Relaxed point defects in PbZn7Al16O32 (P-43m)

Each is one defect in a periodic cell, named by the atoms that it adds and removes. Nearby atoms may have rearranged, and its site needn't be the most stable one. Unless it was free, the lattice is the bulk crystal's, which may come from another functional.

O in place of one Zn atom (Al32O65Pb2Zn13, charge -1, atomic moments summing to 0.9 μB), loosely relaxed in r2SCAN:
112
Lattice="8.1613 8.1613 0 8.1613 0 -8.1613 0 8.1613 -8.1613" pbc="T T T"
Zn 12.221 12.22 -16.305
Pb 8.27 8.282 -16.133
Zn 14.294 14.291 -14.276
O 8.726 9.412 -13.959
Al 7.031 9.259 -13.3
Al 13.203 11.237 -13.267
Al 11.226 13.196 -13.268
Al 9.303 7.02 -13.17
O 7.341 7.3 -13.202
O 13.171 13.178 -13.164
O 11.39 11.385 -13.11
O 9.648 8.837 -13.013
Zn 12.226 8.175 -12.267
Zn 8.171 12.201 -12.277
O 7.357 9.1 -11.443
Al 7.137 7.122 -11.317
O 9.066 7.222 -11.297
Al 11.253 11.235 -11.292
O 13.172 11.37 -11.342
O 11.361 13.172 -11.343
Al 13.262 13.272 -11.272
O 7.014 5.21 -11.193
O 5.211 7.039 -11.201
Al 9.285 9.208 -11.238
O 9.332 11.128 -11.153
O 11.204 9.312 -11.079
Zn 10.246 6.11 -10.194
Zn 6.166 10.202 -10.243
Zn 14.255 10.224 -10.226
Zn 10.227 14.266 -10.23
O 6.898 6.926 -9.494
O 5.193 5.218 -9.37
O 9.438 9.434 -9.421
Al 7.114 5.09 -9.26
Al 5.069 7.13 -9.255
O 11.139 11.157 -9.339
Al 9.198 3.145 -9.179
Al 13.233 7.134 -9.19
Al 3.128 9.212 -9.163
Al 11.274 9.225 -9.218
Al 9.23 11.274 -9.234
Al 7.14 13.232 -9.193
O 7.218 3.214 -9.127
O 9.044 5.043 -9.109
O 3.187 7.24 -9.101
O 5.036 9.062 -9.112
O 13.14 9.07 -9.067
O 7.285 11.334 -9.066
O 9.075 13.16 -9.057
O 11.342 7.265 -9.044
Pb 8.151 8.15 -8.152
Zn 12.255 12.277 -8.229
O 8.964 3.249 -7.369
O 7.223 5.058 -7.312
O 5.046 7.246 -7.301
O 13.155 7.286 -7.256
O 3.216 8.985 -7.33
O 11.302 9.063 -7.271
O 9.066 11.32 -7.268
O 7.295 13.162 -7.26
Al 7.112 3.174 -7.164
Al 13.146 9.254 -7.152
O 6.778 1.311 -7.06
Al 9.21 5.024 -7.116
Al 3.169 7.133 -7.12
Al 11.265 7.089 -7.104
Al 5.018 9.224 -7.108
Al 7.104 11.266 -7.107
Al 9.246 13.184 -7.121
O 5.127 3.016 -7.013
O 2.992 5.167 -7.018
O 11.143 5.192 -7.016
O 5.201 11.151 -7.017
O 1.294 6.872 -6.903
O 9.43 6.876 -6.887
O 6.878 9.435 -6.889
Zn 6.117 6.124 -6.106
Zn 10.202 10.212 -6.101
O 5.159 1.168 -5.217
O 6.932 3.025 -5.235
O 1.189 5.145 -5.184
O 9.306 5.187 -5.179
O 3.067 6.902 -5.192
O 11.134 6.997 -5.186
O 5.192 9.317 -5.177
O 7.001 11.143 -5.186
Al 5.081 3.096 -5.107
Al 3.114 5.06 -5.099
Al 9.214 7.091 -5.053
Al 7.093 9.22 -5.054
O 3.186 3.171 -4.964
O 5.003 4.982 -4.959
O 7.268 7.27 -4.98
O 9.058 9.061 -4.99
Zn 12.207 8.167 -4.086
Zn 8.158 12.212 -4.07
O 4.999 3.178 -3.177
O 3.208 4.97 -3.165
O 9.062 7.274 -3.16
O 7.27 9.065 -3.16
Al 7.132 7.131 -3.087
Al 9.207 9.21 -3.106
O 2.959 1.158 -2.954
O 1.163 2.962 -2.957
Al 3.082 3.065 -3.046
Al 5.116 5.098 -3.05
O 7.035 5.208 -2.945
O 5.22 7.019 -2.943
O 1.223 1.236 -1.234
O 2.968 2.969 -1.163
O 6.978 6.977 -1.181
O 5.221 5.209 -1.129

O in place of one Al atom (Al31O65Pb2Zn14, charge -3), loosely relaxed in r2SCAN:
112
Lattice="8.1613 8.1613 0 8.1613 0 -8.1613 0 8.1613 -8.1613" pbc="T T T"
Zn 12.233 12.255 -16.255
Zn 10.216 10.198 -14.289
Zn 14.258 14.242 -14.154
O 13.007 13.06 -13.436
O 7.266 7.395 -13.253
Al 9.205 7.137 -13.209
O 9.061 9.091 -13.158
Al 7.114 9.263 -13.211
O 11.268 11.313 -13.17
Al 13.216 11.281 -13.201
Al 11.242 13.244 -13.206
Zn 12.233 8.229 -12.229
Zn 8.206 12.264 -12.218
O 7.032 5.471 -11.917
Al 6.966 7.176 -11.363
O 9.068 7.302 -11.352
O 13.01 11.052 -11.421
O 11.086 13.081 -11.404
O 7.276 9.104 -11.332
Al 9.204 9.21 -11.255
Al 11.244 11.28 -11.24
O 5.179 7.321 -11.099
O 11.068 9.275 -11.103
O 9.266 11.099 -11.102
O 7.026 4.418 -10.866
Zn 10.139 6.116 -10.207
Zn 6.082 10.189 -10.199
Zn 14.254 10.32 -10.241
Zn 10.24 14.257 -10.228
O 6.914 6.713 -9.614
O 9.395 9.412 -9.363
Al 5.026 6.994 -9.333
O 11.098 11.124 -9.303
Al 9.207 3.112 -9.189
Al 6.967 4.963 -9.155
Al 13.197 7.127 -9.195
Al 3.13 9.207 -9.21
Al 11.252 9.216 -9.214
Al 9.195 11.262 -9.204
Al 7.098 13.217 -9.193
O 3.153 7.265 -9.058
O 11.309 7.266 -9.055
O 7.249 11.332 -9.051
O 9.066 4.969 -9.024
O 5.18 5.227 -9.004
O 4.999 9.075 -9.025
O 13.146 9.067 -9.041
O 9.042 13.163 -9.042
O 7.265 3.075 -8.936
Pb 8.057 8.075 -8.253
Zn 12.193 12.212 -8.153
Pb 8.142 0.02 -8.147
O 13.146 7.281 -7.255
O 3.153 9.049 -7.276
O 11.319 9.07 -7.253
O 7.267 13.165 -7.253
O 9.059 3.165 -7.238
O 7.277 4.99 -7.219
O 4.995 7.3 -7.246
O 9.054 11.34 -7.247
Al 7.111 3.114 -7.065
Al 9.201 5.069 -7.113
O 11.066 5.219 -7.051
Al 3.127 7.115 -7.116
Al 11.252 7.109 -7.107
Al 5.062 9.205 -7.117
Al 13.206 9.224 -7.098
Al 7.082 11.267 -7.102
Al 9.214 13.23 -7.109
O 5.162 2.986 -6.966
O 2.969 5.192 -6.985
O 5.19 11.089 -7.046
O 6.879 1.3 -6.864
O 1.28 6.909 -6.889
O 9.393 6.959 -6.912
O 6.937 9.42 -6.899
Zn 6.084 6.126 -6.139
Zn 10.208 10.215 -6.11
O 5.164 1.198 -5.178
O 6.992 3.011 -5.153
O 1.2 5.199 -5.202
O 9.263 5.219 -5.222
O 2.991 7.021 -5.178
O 11.099 7.02 -5.2
O 5.189 9.28 -5.232
O 6.989 11.115 -5.21
Al 5.074 3.084 -5.081
Al 3.073 5.117 -5.085
Al 9.196 7.117 -5.061
Al 7.082 9.22 -5.054
O 3.168 3.196 -4.966
O 4.972 4.995 -4.968
O 7.25 7.271 -4.99
O 9.055 9.075 -4.984
Zn 8.283 12.115 -4.206
Zn 12.193 8.174 -4.114
O 4.972 3.197 -3.169
O 3.169 4.996 -3.167
O 9.042 7.28 -3.16
O 7.267 9.068 -3.157
Al 5.076 5.107 -3.056
Al 7.098 7.128 -3.105
Al 9.215 9.214 -3.095
O 2.97 1.177 -2.971
O 1.202 2.96 -2.963
Al 3.073 3.077 -3.046
O 6.988 5.191 -2.971
O 5.168 7.014 -2.973
O 1.284 1.271 -1.255
O 6.871 6.888 -1.271
O 2.992 2.984 -1.143
O 5.168 5.189 -1.147

O in place of one Al atom (Al31O65Pb2Zn14, charge -5), relaxed in r2SCAN:
112
Lattice="8.1613 8.1613 0 8.1613 0 -8.1613 0 8.1613 -8.1613" pbc="T T T"
Zn 12.227 12.197 -16.266
Pb 8.127 8.157 -16.097
Zn 14.233 14.256 -14.298
Zn 10.176 10.172 -14.24
O 9.018 8.648 -13.819
O 7.288 6.953 -13.16
Al 9.158 6.99 -13.224
Al 13.243 11.189 -13.166
O 13.16 13.081 -13.232
Al 11.264 13.246 -13.2
Al 7.633 9.547 -13.082
O 11.367 11.315 -13.091
O 9.016 10.526 -12.53
Zn 16.262 12.207 -12.204
Zn 8.203 12.283 -12.176
Zn 12.276 16.239 -12.216
O 7.011 8.969 -11.505
Al 10.391 10.643 -11.483
O 11.549 13.522 -11.454
O 9.017 7.069 -11.398
O 13.437 11.43 -11.383
Al 7.16 7.132 -11.341
Al 13.292 13.234 -11.248
O 7.045 5.184 -11.071
O 5.275 7.013 -11.111
O 11.604 9.412 -11.073
O 9.62 12.093 -10.795
Zn 6.179 10.156 -10.268
Zn 10.176 6.149 -10.233
Zn 14.217 10.201 -10.199
Zn 10.189 14.055 -10.242
O 9.565 9.752 -9.856
O 6.962 6.944 -9.356
O 5.249 5.225 -9.297
Al 11.33 9.356 -9.269
Al 9.18 3.064 -9.161
Al 7.14 5.079 -9.204
Al 5.091 7.107 -9.23
Al 13.208 7.118 -9.181
Al 3.094 9.143 -9.183
Al 9.371 11.416 -9.161
O 11.325 7.268 -9.081
O 5.001 9.035 -9.057
O 7.244 11.309 -9.052
Al 7.098 13.198 -9.142
O 7.252 3.156 -9.009
O 9.067 4.968 -9.038
O 3.187 7.213 -9.047
O 13.219 9.049 -8.959
O 11.191 11.144 -8.95
O 8.981 13.245 -8.844
Pb 8.384 8.371 -8.469
Zn 4.172 4.172 -8.14
O 7.25 5.003 -7.253
O 13.11 7.248 -7.256
O 3.195 9.014 -7.264
O 11.257 9.015 -7.317
O 9.036 3.178 -7.249
O 4.994 7.222 -7.247
O 9.03 11.267 -7.224
O 7.189 13.056 -7.217
Al 7.033 3.133 -7.06
Al 9.195 5.066 -7.1
Al 3.096 7.036 -7.107
Al 11.215 7.123 -7.138
Al 5.075 9.151 -7.111
Al 7.095 11.19 -7.117
O 5.158 3.012 -6.984
O 11.111 5.185 -7.01
O 9.331 6.925 -6.965
Al 13.181 9.223 -7.025
O 6.941 9.298 -6.953
O 5.182 11.051 -6.996
Al 9.195 13.13 -7.035
O 3.034 5.127 -6.927
O 1.306 6.715 -6.944
O 6.835 1.326 -6.696
Zn 6.09 6.077 -6.078
Zn 10.261 10.172 -6.101
O 11.104 7.048 -5.263
O 4.804 1.226 -5.24
O 6.852 3.146 -5.161
O 1.175 5.055 -5.168
O 9.325 5.223 -5.21
O 2.985 6.938 -5.17
O 5.219 9.253 -5.201
O 7.046 11.049 -5.221
Al 5.025 3.026 -5.064
Al 9.212 7.1 -5.076
Al 7.122 9.157 -5.071
Al 3.061 5.062 -5.049
O 7.252 7.222 -4.961
O 9.06 9.028 -4.965
O 3.116 3.191 -4.916
O 4.943 4.98 -4.919
Zn 4.065 8.099 -4.089
O 9.042 7.221 -3.153
O 4.935 3.159 -3.129
O 3.166 4.947 -3.122
O 7.259 9.013 -3.15
Al 3.043 3.034 -3.024
Al 5.072 5.058 -3.019
Al 7.109 7.076 -3.05
Al 9.195 9.147 -3.05
O 2.953 1.111 -2.932
O 1.127 2.927 -2.927
O 6.964 5.165 -2.923
O 5.178 6.968 -2.946
O 1.241 1.207 -1.197
O 6.873 6.871 -1.216
O 2.955 2.936 -1.115
O 5.149 5.159 -1.109

O in place of one Pb atom (Al32O65PbZn14, charge -2), loosely relaxed in r2SCAN:
112
Lattice="8.1613 8.1613 0 8.1613 0 -8.1613 0 8.1613 -8.1613" pbc="T T T"
Zn 10.148 10.168 -14.364
Zn 14.299 14.292 -14.307
Al 9.172 7.14 -13.32
Al 7.123 9.192 -13.3
Al 11.234 13.232 -13.261
O 7.251 7.255 -13.15
O 9.06 9.068 -13.153
Al 13.244 11.217 -13.248
O 11.334 11.32 -13.16
O 13.151 13.129 -13.155
Zn 12.261 16.289 -12.263
Al 7.118 7.103 -11.289
O 9.054 7.27 -11.348
O 7.266 9.055 -11.346
Al 9.213 9.215 -11.289
O 13.156 11.321 -11.338
O 11.344 13.136 -11.348
O 5.198 6.98 -11.152
O 9.322 11.147 -11.151
Al 11.239 11.228 -11.243
Al 13.257 13.232 -11.238
O 7.012 5.171 -11.142
O 11.145 9.319 -11.15
Zn 10.196 6.143 -10.204
Zn 6.13 10.205 -10.223
Zn 14.359 10.169 -10.152
Zn 10.179 14.308 -10.184
O 6.899 6.894 -9.441
O 9.444 9.44 -9.445
O 5.179 5.178 -9.324
O 11.147 11.148 -9.327
Al 7.084 5.076 -9.19
Al 5.076 7.076 -9.202
Al 13.316 7.14 -9.176
Al 3.122 9.102 -9.212
Al 11.286 9.215 -9.217
Al 9.213 11.278 -9.217
Al 7.131 13.299 -9.178
Al 9.109 3.098 -9.111
O 3.26 7.167 -9.059
O 11.343 7.269 -9.06
O 5.01 9.036 -9.065
O 13.15 9.068 -9.063
O 7.262 11.331 -9.058
O 9.062 13.139 -9.066
O 7.164 3.27 -9.017
O 9.046 4.999 -9.05
O 8.709 1.393 -8.706
Pb 8.161 8.184 -8.173
Zn 4.075 4.089 -8.144
O 13.146 7.258 -7.256
O 3.178 9.031 -7.281
O 11.343 9.056 -7.269
O 9.054 11.333 -7.267
O 7.252 13.128 -7.255
O 9.014 3.272 -7.167
O 7.24 5.037 -7.244
O 4.99 7.258 -7.247
Al 7.095 3.049 -7.098
Al 9.186 5.077 -7.088
Al 3.013 7.108 -7.14
Al 11.285 7.105 -7.122
Al 5.045 9.186 -7.099
Al 13.297 9.193 -7.127
Al 7.108 11.264 -7.112
Al 9.175 13.299 -7.135
O 5.158 2.98 -6.975
O 2.951 5.178 -6.989
O 11.137 5.173 -7.016
O 1.187 6.954 -6.973
O 5.17 11.122 -7.005
O 6.925 1.222 -6.928
O 9.437 6.897 -6.902
O 6.881 9.424 -6.882
Zn 6.079 6.103 -6.082
Zn 10.216 10.206 -6.137
O 5.175 1.152 -5.179
O 6.971 2.98 -5.161
O 1.128 5.178 -5.179
O 9.319 5.179 -5.184
O 2.949 6.994 -5.188
O 11.148 6.981 -5.202
O 5.17 9.304 -5.174
O 7.001 11.123 -5.174
Al 5.067 3.05 -5.071
Al 3.03 5.086 -5.078
Al 9.198 7.078 -5.078
O 7.244 7.258 -4.992
O 9.062 9.037 -5.012
Al 7.096 9.187 -5.047
O 3.14 3.169 -4.947
O 4.941 4.97 -4.944
Zn 8.14 4.088 -4.079
Zn 4.072 8.127 -4.074
Zn 0.02 4.033 -4.048
O 9.057 7.168 -3.262
O 7.279 9.031 -3.18
O 4.943 3.17 -3.144
O 3.138 4.944 -3.14
Al 9.21 9.103 -3.125
O 3 1.13 -3.003
Al 3.031 3.021 -3.034
Al 5.075 5.086 -3.033
O 6.986 5.178 -2.954
O 5.186 6.994 -2.952
Al 7.138 7.108 -3.015
O 1.105 2.847 -2.872
O 1.367 0.544 -1.369
O 6.969 6.954 -1.19
O 2.87 2.848 -1.107
O 5.176 5.178 -1.131
Zn 4.044 4.034 -0.023

Zn in place of one O atom (Al32O63Pb2Zn15, charge +2), loosely relaxed in r2SCAN:
112
Lattice="8.1613 8.1613 0 8.1613 0 -8.1613 0 8.1613 -8.1613" pbc="T T T"
Zn 10.18 10.176 -14.318
Zn 14.268 14.262 -14.289
Al 13.25 11.219 -13.296
Al 11.223 13.246 -13.297
Al 9.192 7.09 -13.21
O 9.047 9.044 -13.157
Al 7.093 9.19 -13.209
O 11.329 11.325 -13.228
O 13.126 13.122 -13.177
O 7.249 7.247 -13.149
Al 11.2 11.198 -11.405
O 13.114 11.318 -11.38
O 11.321 13.111 -11.38
Al 7.084 7.081 -11.272
O 9.042 7.256 -11.311
O 7.258 9.04 -11.311
Al 9.205 9.202 -11.278
Al 13.228 13.225 -11.288
O 6.964 5.145 -11.154
O 5.149 6.961 -11.153
O 11.151 9.332 -11.151
O 9.334 11.148 -11.151
Zn 10.191 6.07 -10.224
Zn 6.072 10.19 -10.224
Zn 14.269 10.2 -10.234
Zn 10.204 14.264 -10.231
O 6.824 6.821 -9.429
O 9.525 9.522 -9.43
Al 7.114 5.008 -9.264
O 5.096 5.091 -9.311
Al 5.011 7.112 -9.264
Al 9.217 3.1 -9.225
Al 13.212 7.071 -9.224
Al 11.285 9.082 -9.247
Al 3.104 9.214 -9.225
Al 9.088 11.282 -9.246
Al 7.075 13.207 -9.225
O 7.254 3.145 -9.062
O 11.316 7.22 -9.081
O 3.15 7.251 -9.06
O 13.151 9.034 -9.078
O 7.225 11.312 -9.081
O 9.038 13.147 -9.077
O 9.025 4.988 -9.05
O 4.993 9.022 -9.05
Zn 11.747 11.728 -8.9
Pb 8.167 8.164 -8.232
O 9.032 3.17 -7.269
Zn 4.867 4.866 -7.343
O 7.159 4.975 -7.266
O 4.978 7.157 -7.266
O 13.143 7.243 -7.283
O 3.173 9.029 -7.268
O 11.321 9.031 -7.292
O 9.037 11.317 -7.292
O 7.248 13.138 -7.283
Al 7.127 3.054 -7.111
Al 9.209 5.051 -7.115
Al 3.057 7.124 -7.11
Al 11.257 7.088 -7.12
Al 5.056 9.204 -7.115
Al 13.197 9.177 -7.117
Al 7.093 11.252 -7.12
Al 9.182 13.194 -7.116
O 5.158 2.973 -7.027
O 2.976 5.158 -7.024
O 11.119 5.179 -7.029
O 5.185 11.114 -7.028
O 6.862 1.246 -6.887
O 1.248 6.861 -6.888
O 9.394 6.897 -6.899
O 6.902 9.389 -6.899
Zn 10.215 10.209 -6.14
Zn 6.239 6.236 -5.966
O 5.162 1.139 -5.188
O 6.985 2.958 -5.187
O 1.141 5.159 -5.187
O 9.306 5.181 -5.204
O 2.961 6.984 -5.186
O 11.137 6.988 -5.204
O 5.185 9.302 -5.203
O 6.992 11.133 -5.204
Al 5.077 3.018 -5.07
O 4.979 4.977 -5.059
Al 3.02 5.075 -5.069
O 3.179 3.176 -4.991
Al 9.243 7.127 -5.046
O 7.321 7.317 -4.951
O 9.079 9.075 -4.994
Al 7.131 9.239 -5.046
Zn 8.146 4.082 -4.108
Zn 4.087 8.142 -4.105
Zn 12.217 8.145 -4.088
Zn 8.15 12.211 -4.087
O 4.98 3.185 -3.197
O 3.188 4.978 -3.196
O 9.073 7.273 -3.16
O 7.278 9.068 -3.16
Al 3.07 3.066 -3.076
Al 5.089 5.085 -3.082
Al 7.126 7.121 -3.086
Al 9.228 9.223 -3.111
O 2.994 1.163 -2.981
O 1.167 2.989 -2.981
O 6.993 5.182 -3.003
O 5.186 6.989 -3.003
O 1.281 1.276 -1.277
O 6.878 6.873 -1.274
O 2.982 2.978 -1.167
O 5.169 5.166 -1.179
Zn 4.076 4.069 -0.008
Pb 8.158 8.157 -0.023

Zn in place of one O atom (Al32O63Pb2Zn15, charge -2, atomic moments summing to 1.1 μB), loosely relaxed in r2SCAN:
112
Lattice="8.1613 8.1613 0 8.1613 0 -8.1613 0 8.1613 -8.1613" pbc="T T T"
Pb 16.145 16.144 -16.034
Zn 13.972 13.971 -14.643
Zn 10.207 10.206 -14.319
Zn 7.081 7.082 -13.516
Al 9.36 7.125 -13.166
Al 7.128 9.361 -13.167
Al 13.239 11.208 -13.247
Al 11.21 13.238 -13.248
O 9.146 9.146 -13.103
O 11.316 11.315 -13.147
O 13.048 13.046 -13.147
Zn 8.137 4.149 -12.275
Zn 4.152 8.135 -12.277
Zn 12.259 8.189 -12.214
Zn 8.191 12.259 -12.215
O 7.343 9.172 -11.25
Al 9.259 9.258 -11.252
O 13.149 11.335 -11.341
O 11.337 13.149 -11.341
Al 13.268 13.266 -11.257
Al 7.162 7.158 -11.239
O 9.173 7.342 -11.25
Al 11.254 11.253 -11.237
O 6.988 5.12 -11.073
O 5.122 6.987 -11.073
O 11.186 9.363 -11.133
O 9.363 11.185 -11.133
Zn 10.211 6.082 -10.205
Zn 6.083 10.21 -10.206
Zn 14.295 10.229 -10.192
Zn 10.23 14.293 -10.192
O 6.901 6.899 -9.424
O 9.48 9.479 -9.429
O 5.191 5.19 -9.31
O 11.169 11.169 -9.336
Al 9.181 3.057 -9.202
Al 7.105 5.055 -9.22
Al 5.057 7.103 -9.221
Al 13.18 7.124 -9.242
Al 3.059 9.179 -9.202
Al 11.287 9.246 -9.222
Al 9.247 11.286 -9.222
Al 7.126 13.179 -9.242
O 9.058 4.981 -9.05
O 11.274 7.302 -9.111
O 13.15 9.095 -9.074
O 7.303 11.272 -9.11
O 9.095 13.148 -9.074
O 7.253 3.191 -9.041
O 3.193 7.252 -9.041
O 4.984 9.056 -9.05
Pb 8.19 8.189 -8.203
Zn 12.254 12.253 -8.191
O 12.995 7.298 -7.401
O 7.3 12.995 -7.399
O 9.048 3.197 -7.254
O 7.265 5.033 -7.262
O 5.034 7.263 -7.262
O 3.198 9.047 -7.254
O 11.298 9.097 -7.277
O 9.097 11.296 -7.277
Al 7.078 3.177 -7.112
Al 9.213 5.057 -7.118
Al 3.177 7.077 -7.112
Al 11.215 7.142 -7.139
Al 5.058 9.211 -7.118
Al 13.201 9.244 -7.09
Al 7.143 11.214 -7.139
Al 9.245 13.199 -7.09
O 5.151 3.059 -6.982
O 3.059 5.149 -6.982
O 11.127 5.184 -7.019
O 5.185 11.126 -7.018
O 6.843 1.437 -6.897
O 1.437 6.84 -6.897
O 9.402 6.895 -6.889
O 6.896 9.401 -6.887
Zn 6.117 6.116 -6.084
Zn 10.217 10.217 -6.082
O 5.104 1.264 -5.191
O 6.987 3.07 -5.152
O 1.264 5.103 -5.189
O 9.317 5.189 -5.186
O 3.07 6.985 -5.152
O 11.126 7.004 -5.195
O 5.19 9.316 -5.186
O 7.005 11.125 -5.194
Al 5.067 3.103 -5.085
Al 3.103 5.066 -5.085
O 3.179 3.178 -4.952
O 4.991 4.99 -4.95
Al 9.22 7.117 -5.041
O 7.264 7.262 -4.973
O 9.055 9.054 -4.974
Al 7.118 9.219 -5.04
O 4.962 3.185 -3.162
O 3.186 4.961 -3.162
O 9.054 7.25 -3.164
O 7.252 9.052 -3.163
Al 3.049 3.047 -3.062
Al 5.08 5.078 -3.05
Al 7.113 7.111 -3.079
Al 9.202 9.2 -3.05
O 2.975 1.133 -2.976
O 1.135 2.972 -2.976
O 6.993 5.171 -2.98
O 5.173 6.992 -2.98
O 6.862 6.86 -1.281
O 1.234 1.233 -1.228
O 2.959 2.957 -1.152
O 5.16 5.158 -1.155
Zn 4.051 4.049 -0.013

Zn in place of one O atom (Al32O63Pb2Zn15, charge -4), loosely relaxed in r2SCAN:
112
Lattice="8.1613 8.1613 0 8.1613 0 -8.1613 0 8.1613 -8.1613" pbc="T T T"
Zn 10.183 10.211 -14.269
Zn 14.304 14.198 -14.244
Al 9.137 7.102 -13.292
O 8.949 9.043 -13.278
O 7.201 7.266 -13.184
Al 7.005 9.269 -13.212
Al 13.257 11.212 -13.241
Al 11.218 13.17 -13.197
O 11.334 11.287 -13.121
O 13.135 13.11 -13.127
Zn 16.284 12.232 -12.251
Zn 8.205 12.295 -12.183
O 8.999 7.217 -11.425
O 7.25 9.04 -11.364
O 10.967 9.147 -11.409
Al 9.102 9.209 -11.438
O 13.202 11.37 -11.43
Al 7.082 7.136 -11.292
O 11.353 13.1 -11.323
O 5.175 7.038 -11.161
O 9.302 11.089 -11.208
Al 11.235 11.17 -11.195
Al 13.246 13.263 -11.231
O 7.012 5.222 -11.132
Zn 10.134 6.111 -10.254
Zn 6.083 10.196 -10.293
Zn 10.223 14.2 -10.169
Zn 13.699 10.49 -9.766
O 9.204 9.26 -9.659
Al 11.01 8.889 -9.59
O 6.967 7.017 -9.427
O 5.281 5.348 -9.321
Al 5.074 7.19 -9.251
Al 9.16 3.103 -9.222
Al 7.146 5.129 -9.199
Al 3.062 9.226 -9.248
Al 9.208 11.188 -9.227
Al 7.126 13.137 -9.238
Al 13.305 6.983 -9.128
O 11.329 7.199 -9.099
O 3.16 7.287 -9.067
O 4.963 9.092 -9.072
O 7.244 11.265 -9.091
O 9.014 13.109 -9.069
O 7.254 3.247 -9.005
O 9.068 5.011 -9.049
O 13.678 8.695 -8.891
Zn 11.486 10.855 -8.854
Zn 12.238 4.105 -8.172
Pb 16.102 8.289 -8.16
Zn 4.255 4.395 -7.985
Pb 8.247 8.177 -8.019
O 13.113 6.694 -7.359
Al 13.064 9.624 -7.43
O 4.968 7.292 -7.264
O 3.141 9.077 -7.275
O 7.234 13.11 -7.288
O 9.041 3.178 -7.248
O 7.336 5.104 -7.24
O 8.905 11.332 -7.18
Al 9.251 5.063 -7.074
Al 3.031 7.154 -7.12
Al 5.03 9.218 -7.099
Al 7.083 11.251 -7.088
Al 9.178 13.192 -7.138
Al 7.136 3.201 -6.997
O 1.174 6.902 -6.963
O 5.15 11.134 -6.997
O 11.107 5.042 -6.937
O 2.947 5.313 -6.924
Al 11.415 7.013 -6.94
O 6.837 9.423 -6.884
O 6.694 1.39 -6.809
O 9.571 6.859 -6.844
O 5.34 3.318 -6.744
O 11.783 8.714 -6.557
Zn 10.611 10.377 -6.648
Zn 6.106 6.135 -6.092
O 1.105 5.197 -5.197
O 9.317 5.161 -5.165
O 2.906 7.053 -5.197
O 5.173 9.301 -5.186
O 6.981 11.124 -5.179
O 7.104 3.042 -5.096
Al 3.032 5.128 -5.073
Al 5.128 3.151 -4.965
O 3.182 3.251 -4.968
O 11.146 6.833 -5.02
Al 9.265 7.114 -5.016
O 7.273 7.234 -4.987
O 9.068 9.016 -4.994
Al 7.151 9.203 -5.014
O 4.951 5.1 -4.906
O 5.276 1.371 -4.76
Zn 12.197 8.234 -4.239
Zn 4.146 8.083 -4.117
O 3.132 5.021 -3.176
O 7.286 9.018 -3.166
Al 3.029 3.087 -3.097
O 4.933 3.28 -3.102
Al 5.075 5.132 -3.052
Al 7.141 7.124 -3.076
O 9.085 7.215 -3.139
Al 9.175 9.211 -3.135
O 2.949 1.182 -2.985
O 1.13 3.009 -2.973
O 6.983 5.169 -3.005
O 5.205 6.996 -2.931
O 1.236 1.268 -1.278
O 7.012 6.753 -1.267
O 2.938 2.995 -1.158
O 5.204 5.097 -1.212
